Relaxed surfaces of TmBO3 (C2/c)

Miller indices refer to the conventional cell with roughly a = 11.2 Å, b = 6.5 Å, c = 9.4 Å, beta = 112.9°. A slab's termination, or an adsorbate's site, needn't be the most stable one. Unless it was free, the lattice is the bulk crystal's, which may come from another functional.

A (113) slab (30 B, 90 O and 30 Tm atoms), relaxed in r2SCAN:
150
Lattice="6.4377 0 0 0.0833 20.5051 0 0 0 26.6633" pbc="T T F"
O 2.824 17.443 7.652
O 2.261 3.631 7.873
O 5.423 10.094 7.949
O 4.396 20.336 7.87
Tm 6.259 12.134 8.048
O 0.871 13.957 7.96
B 1.452 17.524 7.952
Tm 3.405 1.877 8.117
O 0.725 16.416 8.194
O 3.697 5.544 8.447
B 3.461 16.446 8.437
O 1.029 18.751 8.362
O 2.209 8.474 8.624
O 5.505 2.108 8.721
B 5.037 5.62 8.724
O 4.234 12.502 8.664
B 1.322 15.014 8.675
O 2.857 15.269 8.688
Tm 6.224 0.116 8.752
Tm 3.414 10.268 8.768
B 2.806 4.386 8.891
O 5.796 4.504 8.991
O 5.563 6.818 9.077
O 4.462 16.916 9.212
O 2.128 0.656 9.336
Tm 0.159 8.792 9.255
O 1.279 10.981 9.347
Tm 3.366 19.121 9.25
B 5.266 3.243 9.559
O 3.771 3.355 9.642
Tm 3.137 7.149 10.003
B 4.537 12.534 10.044
O 2.099 4.964 10.06
O 6.062 12.457 10.164
O 1.023 15.105 10.151
Tm 6.415 17.172 10.235
O 4.314 8.978 10.331
O 5.291 19.366 10.284
B 0.585 11.358 10.559
O 3.996 11.28 10.67
B 1.857 0.609 10.771
O 0.366 0.482 10.89
O 5.674 3.2 10.947
O 4.185 13.617 10.943
O 2.235 17.548 10.937
Tm 0.165 5.362 10.954
O 1.066 7.521 10.98
O 6.208 10.189 11.044
Tm 3.137 15.5 11.019
B 4.711 10.055 11.184
O 2.588 19.866 11.288
B 6.037 19.874 11.431
O 2.279 1.673 11.625
O 4.526 5.708 11.696
O 1.279 11.87 11.697
O 5.409 16.073 11.741
Tm 3.327 3.661 11.768
Tm 0.067 13.916 11.777
B 1.958 18.624 11.866
O 0.448 18.742 11.873
O 2.979 7.385 12.36
B 1.48 7.509 12.354
Tm 0.098 2.065 12.537
O 4.406 10.037 12.58
Tm 3.246 12.224 12.591
O 5.36 20.412 12.569
O 1.172 3.962 12.659
O 2.025 14.31 12.681
B 3.862 6.276 12.832
O 0.878 6.263 12.956
B 5.086 16.043 13.147
O 3.605 15.919 13.226
Tm 3.27 0.295 13.332
O 1.143 8.585 13.265
Tm 0.093 10.548 13.332
O 2.338 18.598 13.261
O 4.285 2.498 13.402
O 3.017 5.176 13.437
O 5.48 12.511 13.398
B 1.537 5.053 13.517
O 5.745 14.832 13.708
B 2.761 14.819 13.831
O 4.598 6.785 13.983
O 5.451 17.134 14.005
O 1.263 0.683 14.094
Tm 3.377 8.871 14.072
O 2.217 11.059 14.084
Tm 0.087 19.03 14.126
B 5.143 13.587 14.309
O 3.643 13.71 14.303
O 6.175 2.354 14.79
B 4.665 2.471 14.797
O 1.213 5.022 14.922
Tm 0.118 7.179 14.887
Tm 3.296 17.434 14.896
O 5.344 9.226 14.966
O 2.096 15.387 14.968
O 4.344 19.422 15.038
B 0.586 1.221 15.233
O 4.035 1.23 15.375
B 1.912 11.041 15.48
Tm 3.485 5.596 15.644
O 0.415 10.906 15.619
O 4.387 3.547 15.727
O 2.437 7.478 15.72
O 5.556 13.574 15.683
Tm 6.458 15.733 15.71
O 0.949 17.895 15.716
O 6.173 0.108 15.773
B 4.766 20.487 15.892
O 2.627 9.815 15.993
B 6.038 9.737 16.104
O 2.308 12.117 16.332
O 1.332 1.729 16.379
Tm 0.208 3.923 16.429
O 5.6 5.99 16.513
O 0.561 8.638 16.5
B 2.086 8.561 16.619
O 4.523 16.131 16.604
Tm 3.486 13.946 16.66
O 2.852 17.74 17.021
B 1.357 17.852 17.104
O 5.344 10.115 17.316
O 4.494 20.44 17.327
Tm 3.257 1.974 17.413
Tm 6.464 12.304 17.409
O 2.161 4.18 17.451
O 1.06 14.278 17.586
O 0.827 16.592 17.672
B 3.817 16.709 17.773
Tm 0.315 0.475 17.912
Tm 3.208 10.828 17.895
B 1.586 15.476 17.94
O 1.118 18.988 17.942
O 3.766 5.827 17.975
B 5.301 6.082 17.989
O 2.389 8.593 17.999
O 4.414 12.621 18.04
B 3.162 4.65 18.227
O 2.926 15.552 18.216
O 5.593 2.345 18.301
O 5.897 4.679 18.469
Tm 3.217 19.218 18.547
Tm 0.364 8.962 18.615
B 5.171 3.571 18.712
O 5.751 7.138 18.704
O 1.199 11.001 18.714
O 2.227 0.759 18.793
O 4.362 17.465 18.79
O 3.799 3.652 19.011

A (31-3) slab (24 B, 72 O and 24 Tm atoms), relaxed in r2SCAN:
120
Lattice="11.1598 0 0 3.743 10.858 0 0 0 26.4531" pbc="T T F"
B 10.215 4.702 8.108
O 10.221 6.041 8.065
O 6.441 6.155 8.154
O 8.997 4.047 8.299
O 11.416 4.01 8.265
O 2.854 6.167 8.265
O 14.074 9.441 8.715
O 4.668 1.97 8.967
O 0.949 1.801 9.144
O 8.263 1.923 9.242
Tm 4.681 5.931 9.203
Tm 8.116 5.974 9.205
Tm 12.293 5.883 9.279
B 12.837 9.142 9.326
O 11.907 10.091 9.275
Tm 10.14 0.845 9.416
B 4.089 9.073 9.389
Tm 2.903 0.655 9.516
Tm 6.413 0.662 9.494
B 11.639 3.119 9.452
B 8.822 3.21 9.518
O 5.1 9.918 9.473
O 8.41 10.253 9.84
O 10.229 2.906 10.074
B 4.67 2.655 10.211
O 12.744 8.108 10.229
O 4.062 8.004 10.272
O 12.332 3.91 10.443
O 4.663 4.068 10.351
O 8.223 4.07 10.53
O 10.529 6.11 10.829
O 6.356 6.152 10.86
O 3.45 2.167 10.996
O 5.906 2.181 10.995
O 2.732 6.13 11.006
B 2.812 7.501 11.055
O 8.432 7.284 11.158
O 10.227 0.105 11.399
O 2.666 0.084 11.725
O 6.697 0.066 11.674
B 9.804 6.922 11.701
B 7.076 6.955 11.756
Tm 8.429 9.542 11.834
Tm 10.291 4.145 11.947
Tm 2.802 4.16 11.879
Tm 6.525 4.17 11.924
Tm 4.781 9.511 11.988
Tm 12.083 9.518 12.037
B 3.335 1.285 12.2
B 6.044 1.271 12.179
O 6.509 8.221 12.219
O 10.367 8.196 12.194
O 13.982 8.206 12.301
O 4.691 0.843 12.652
B 10.251 0.722 12.766
O 10.263 2.138 12.953
O 7.222 6.137 13.027
O 9.633 6.112 12.994
O 6.645 2.045 13.216
O 2.764 2.091 13.236
O 4.76 4.224 13.217
O 12.039 4.27 13.237
O 0.301 0.178 13.426
O 9.05 0.203 13.459
O 8.42 4.177 13.5
B 8.432 5.593 13.687
O 2.832 5.472 13.802
O 4.758 8.952 14.234
O 8.444 8.967 14.152
B 4.188 5.03 14.253
B 12.639 5.044 14.274
O 12.059 8.977 14.26
Tm 10.343 7.655 14.416
Tm 0.998 2.145 14.529
Tm 8.392 2.17 14.506
Tm 6.486 7.662 14.465
Tm 4.721 2.155 14.574
Tm 2.838 7.631 14.619
O 4.858 6.231 14.728
B 4.19 10.218 14.697
O 11.986 6.249 14.779
B 12.622 10.251 14.752
O 8.457 6.21 15.054
O 13.994 9.889 15.295
O 4.792 0.185 15.447
B 8.454 9.671 15.398
O 1.618 4.134 15.458
O 4.073 4.148 15.457
O 1.167 0.163 15.593
O 8.155 0.205 15.624
O 10.46 2.245 15.923
O 6.351 2.405 16.01
O 2.861 2.247 16.102
B 2.853 3.66 16.242
O 9.682 9.065 16.224
O 7.204 9.169 16.181
O 8.454 3.409 16.379
O 2.856 6.92 16.614
B 9.861 3.105 16.935
Tm 4.62 5.66 16.937
B 7.044 3.196 17.001
Tm 8.543 5.47 17.037
Tm 12.27 5.652 16.959
O 6.166 7.255 16.98
B 9.589 8.031 17.128
B 7.177 8.1 17.064
Tm 10.567 0.341 17.248
Tm 6.39 0.432 17.174
O 10.42 4.392 17.211
O 10.519 7.082 17.178
Tm 2.843 0.384 17.25
O 6.575 4.513 17.309
O 2.856 4.345 17.487
O 8.352 7.732 17.738
O 4.67 0.148 18.188
O 7.267 2.305 18.188
O 9.686 2.268 18.154
O 1.083 0.16 18.299
B 8.468 1.613 18.345
O 8.462 0.274 18.388

A (101) slab (24 B, 72 O and 24 Tm atoms), relaxed in r2SCAN:
120
Lattice="6.4458 0 0 0 17.1652 0 0 0 25.9517" pbc="T T F"
O 0.667 3.732 7.661
O 2.556 12.315 7.661
Tm 1.779 1.984 8.114
O 2.091 5.697 8.089
O 0.547 8.542 8.059
Tm 1.444 10.567 8.114
O 1.132 14.279 8.089
O 2.676 17.125 8.059
B 3.412 5.791 8.403
B 6.256 14.373 8.403
O 3.885 2.306 8.649
B 1.188 4.561 8.615
O 5.784 10.889 8.649
B 2.035 13.144 8.615
O 4.19 4.721 8.724
O 3.885 7.037 8.749
O 5.478 13.304 8.724
O 5.784 15.62 8.749
Tm 4.591 0.315 8.902
Tm 5.078 8.898 8.902
B 3.66 3.49 9.401
B 6.009 12.072 9.401
O 0.478 0.967 9.462
O 2.16 3.627 9.492
Tm 1.573 7.394 9.528
O 2.745 9.55 9.462
O 1.063 12.21 9.492
Tm 1.65 15.976 9.528
O 0.463 5.248 9.711
O 2.76 13.83 9.711
O 6.118 7.809 10.536
O 3.551 16.391 10.536
Tm 4.999 5.654 10.643
Tm 4.67 14.236 10.643
O 4.112 3.58 10.766
O 5.557 12.162 10.766
B 0.186 1.022 10.881
B 3.037 9.604 10.881
O 5.139 0.893 11.008
O 4.529 9.475 11.008
O 2.695 6.062 11.37
O 0.528 14.644 11.37
Tm 1.606 4.174 11.548
O 2.39 8.402 11.5
Tm 1.617 12.756 11.548
O 0.833 16.984 11.5
B 5.373 8.397 11.63
B 4.296 16.98 11.63
O 0.58 2.169 11.673
O 2.643 10.751 11.673
B 3.031 7.209 12.164
O 4.52 7.314 12.153
B 0.192 15.792 12.164
O 5.148 15.896 12.153
O 5.913 4.731 12.38
O 3.756 13.313 12.38
Tm 4.844 2.586 12.529
Tm 4.824 11.168 12.529
O 3.62 0.417 12.734
O 6.049 8.999 12.734
O 2.826 3.043 13.217
O 0.397 11.625 13.217
Tm 1.602 0.873 13.422
Tm 1.621 9.456 13.422
O 2.69 7.311 13.572
O 0.533 15.893 13.572
O 1.297 4.728 13.799
B 6.254 4.832 13.788
O 1.925 13.31 13.799
B 3.415 13.415 13.788
O 5.866 1.29 14.279
B 2.15 3.645 14.322
O 3.803 9.873 14.279
B 1.073 12.227 14.322
Tm 4.829 7.868 14.403
Tm 4.84 16.451 14.403
O 5.612 3.64 14.452
O 4.056 12.222 14.452
O 5.918 5.98 14.582
O 3.751 14.563 14.582
O 1.307 2.566 14.944
O 1.916 11.149 14.944
B 6.26 2.437 15.071
B 3.409 11.02 15.071
O 0.889 8.462 15.186
O 2.334 17.045 15.186
Tm 1.776 6.388 15.309
Tm 1.447 14.971 15.309
O 2.895 4.233 15.416
O 0.328 12.816 15.416
O 3.686 6.794 16.241
O 5.983 15.377 16.241
Tm 4.796 4.648 16.423
Tm 4.872 13.23 16.423
O 5.968 2.492 16.489
O 5.383 8.414 16.46
O 3.701 11.075 16.489
O 4.286 16.997 16.46
B 0.437 8.552 16.551
B 2.786 17.134 16.551
Tm 1.855 3.144 17.049
Tm 1.368 11.727 17.049
O 0.662 5.005 17.203
O 0.967 7.32 17.228
O 2.561 13.587 17.203
O 2.256 15.903 17.228
O 2.561 1.153 17.302
B 4.411 7.48 17.336
O 0.662 9.736 17.302
B 5.258 16.063 17.336
B 0.189 6.251 17.548
B 3.034 14.834 17.548
Tm 4.667 1.475 17.838
Tm 5.002 10.058 17.838
O 3.77 3.499 17.893
O 5.314 6.345 17.863
O 5.899 12.082 17.893
O 4.355 14.928 17.863
O 3.889 8.31 18.29
O 5.779 16.892 18.29

A (11-1) slab (12 B, 36 O and 12 Tm atoms), relaxed in r2SCAN with the first 24 atoms held:
60
Lattice="6.4377 0 0 0.0508 9.4765 0 0 0 26.0671" pbc="T T F"
O 1.062 8.895 11.044
Tm 0.072 3.253 11.3
Tm 3.279 8.016 11.358
O 4.26 2.425 11.564
O 3.624 5.754 11.592
B 5.12 5.778 11.723
O 5.486 7.168 11.803
O 4.23 0.099 12.534
B 4.595 1.489 12.614
O 6.091 1.513 12.745
O 5.455 4.842 12.774
Tm 3.206 4.014 13.038
Tm 0.049 8.727 12.979
O 2.266 7.848 13.293
O 1.235 3.119 13.401
B 0.512 1.973 13.888
O 3.961 2.014 13.866
O 2.229 5.545 14.263
B 1.894 6.939 14.339
O 1.194 0.8 14.388
O 0.399 7.005 14.452
Tm 3.219 0 14.731
Tm 0.025 4.738 14.731
O 6.09 2.471 15.01
O 1.86 2.611 7.698
Tm 0.099 1.718 8.09
O 4.428 0.921 8.294
O 0.828 9.218 8.717
O 5.422 3.388 9.035
B 4.026 9.397 9.058
Tm 3.046 2.547 9.338
O 3.593 4.826 9.307
O 4.536 8.178 9.362
B 4.899 4.54 9.491
Tm 0.119 7.439 9.777
B 1.353 0.281 9.927
O 2.872 0.284 9.901
O 0.972 1.679 10.1
O 1.978 6.49 10.102
B 2.696 5.337 10.438
O 5.701 5.272 10.379
O 2.009 4.156 10.912
B 4.611 2.525 15.07
O 4.266 3.922 15.131
O 5.246 8.654 15.078
B 5.904 7.47 15.584
O 2.458 7.467 15.695
O 5.167 6.325 15.936
O 4.161 1.643 16.116
Tm 3.31 5.355 16.297
O 1.18 4.582 16.6
B 1.668 8.231 16.578
O 0.346 8.003 16.726
Tm 6.235 0.833 16.789
O 2.242 9.345 17.067
B 1.676 3.582 17.389
O 1.116 2.368 17.624
O 3 3.777 17.842
Tm 3.282 1.554 18.022
O 5.085 0.777 18.455

A (20-3) slab (24 B, 72 O and 24 Tm atoms), relaxed in r2SCAN with the first 41 atoms held:
120
Lattice="6.4458 0 0 -3.2229 15.7005 0 0 0 27.5637" pbc="T T F"
O 1.98 15.132 11.588
O -0.596 9.718 11.662
O -0.413 5.266 11.767
Tm -1.648 11.854 12.045
O -2.617 13.818 12.192
O 0.886 0.446 12.283
B 4.342 0.446 12.283
O 0.606 2.775 12.374
Tm 1.575 4.739 12.521
O 2.81 11.326 12.799
O 2.627 6.875 12.905
O 5.203 1.461 12.978
B -0.25 9.5 13.049
B 0.25 1.562 13.062
O 1.243 9.601 13.132
Tm 1.611 13.381 13.055
O 3.819 4.187 13.206
O 0.413 15.436 13.311
Tm 4.871 6.323 13.589
O -0.606 8.287 13.736
O -0.886 10.616 13.827
B 2.104 10.616 13.827
O -0.606 12.944 13.919
Tm -1.575 14.909 14.066
O 0.413 5.795 14.344
O 0.596 1.344 14.449
O 1.243 11.63 14.523
B 3.473 3.969 14.593
Tm 1.611 7.85 14.6
B -0.25 11.731 14.606
O 1.98 4.07 14.676
O 2.627 14.357 14.75
O 2.81 9.905 14.855
Tm 4.798 0.792 15.134
O 3.829 2.756 15.281
B 1.119 5.085 15.372
O 4.109 5.085 15.372
O 3.829 7.414 15.463
Tm -1.648 9.378 15.61
O 2.81 0.264 15.888
O -0.596 11.513 15.993
O -1.232 15.466 6.826
B 2.364 0.687 7.583
O 5.505 1.181 7.82
O 5.485 3.639 7.806
Tm 4.6 5.546 8.11
O 3.673 12.328 8.18
B 5.651 2.424 8.362
O 3.712 7.557 8.358
O -1.204 10.466 8.461
Tm -1.723 14.028 8.543
O 2.709 1.329 8.625
O 2.561 5.101 8.617
B 0.129 10.419 8.765
O 0.663 9.177 9
Tm 1.739 7.24 9.095
B -2.15 11.485 9.082
O 0.851 11.51 9.171
O 0.41 13.975 9.268
Tm 4.74 0.152 9.511
O -0.419 6.568 9.599
O 5.942 2.316 9.807
Tm -1.721 8.712 9.88
B 0.251 12.675 9.924
B 2.872 4.846 9.983
O -1.227 12.443 9.951
O 4.395 4.922 10.134
O 3.607 10.733 10.119
O -2.669 15.236 10.075
Tm 1.547 1.75 10.573
O 2.514 3.648 10.664
B -1.117 5.958 10.731
O 2.307 5.983 10.787
O 2.598 8.309 10.853
Tm 1.674 10.345 11.017
O 3.63 1.152 11.222
O 0.682 12.47 11.298
O 4.481 7.002 11.396
B -2.984 15.017 11.512
Tm 4.851 3.229 11.569
B 2.984 7.093 11.553
O 1.973 6.105 16.027
B 3.469 6.178 16.14
B 2.995 14.132 16.114
Tm 1.612 2.352 16.172
O -1.963 14.216 16.221
O 0.722 8.869 16.266
O 0.417 4.365 16.395
Tm 1.725 10.89 16.661
O 2.612 12.91 16.791
O 2.309 15.234 16.845
B -1.123 15.259 16.922
O 5.762 1.876 17
O 1.18 0.572 17.526
O 3.628 10.389 17.543
Tm 4.856 3.844 17.567
O 3.757 5.989 17.555
O -1.133 8.752 17.643
B 6.101 0.681 17.675
B 0.356 8.624 17.663
Tm -1.714 12.474 17.806
O 2.417 3.286 17.994
O -0.439 14.609 18.033
Tm 1.431 5.361 18.088
O 0.657 7.387 18.262
O 0.902 9.791 18.437
B 4.357 9.601 18.588
Tm 1.721 13.996 18.556
O 0.615 12.093 18.682
O -0.43 5.066 18.917
Tm -1.399 6.996 18.93
B 0.131 10.828 18.889
O 5.776 0.363 19.024
B 3 2.637 19.2
O -1.189 10.707 19.191
O -2.767 13.585 19.298
O 4.232 3.077 19.437
O 3.85 8.701 19.479
Tm -1.882 15.593 19.562
O 2.291 1.699 19.867
